Relaxed surfaces of RhGeTe (P21/c)

Miller indices refer to the conventional cell with roughly a = 6.4 Å, b = 6.4 Å, c = 6.5 Å, beta = 116.1°. A slab's termination, or an adsorbate's site, needn't be the most stable one. Unless it was free, the lattice is the bulk crystal's, which may come from another functional.

A (100) slab (8 Ge, 8 Rh and 8 Te atoms), relaxed in r2SCAN+rVV10:
24
Lattice="6.3644 0 0 0 6.4733 0 0 0 24.06" pbc="T T F"
Te 3.892 1.814 7.064
Te 5.655 5.05 7.064
Rh 6.361 2.668 7.934
Rh 3.186 5.905 7.934
Ge 0.943 0.362 8.272
Ge 2.239 3.599 8.272
Ge 4.134 0.129 9.978
Ge 5.413 3.365 9.978
Rh 6.317 1.122 10.409
Rh 3.23 4.359 10.409
Te 2.392 1.917 11.097
Te 0.79 5.154 11.097
Te 5.574 1.32 12.963
Te 3.972 4.556 12.963
Rh 3.134 2.114 13.651
Rh 0.048 5.351 13.651
Ge 0.951 3.108 14.082
Ge 2.231 6.345 14.082
Ge 4.125 2.874 15.787
Ge 5.422 6.111 15.787
Rh 3.179 0.568 16.126
Rh 0.003 3.805 16.126
Te 0.71 1.423 16.996
Te 2.472 4.66 16.996

A (001) slab (8 Ge, 8 Rh and 8 Te atoms), relaxed in r2SCAN+rVV10:
24
Lattice="6.3644 0 0 0 6.4379 0 0 0 24.3439" pbc="T T F"
Te 0.739 1.375 7.122
Ge 2.143 4.64 7.584
Rh 3.118 0.34 7.773
Rh 0.051 3.693 8.111
Ge 5.37 5.94 8.223
Te 3.942 2.775 8.346
Ge 0.946 3.196 10.247
Te 2.383 6.43 10.174
Rh 6.308 5.431 10.489
Rh 3.131 2.384 10.949
Ge 4.143 4.599 11.176
Te 5.578 1.398 11.336
Te 0.786 5.04 13.008
Ge 2.222 1.839 13.168
Rh 3.234 4.054 13.395
Rh 0.056 1.007 13.855
Ge 5.418 3.242 14.097
Te 3.982 0.008 14.17
Te 2.422 3.663 15.997
Ge 0.994 0.498 16.121
Rh 6.314 2.745 16.233
Rh 3.246 6.098 16.571
Ge 4.221 1.798 16.76
Te 5.625 5.063 17.222
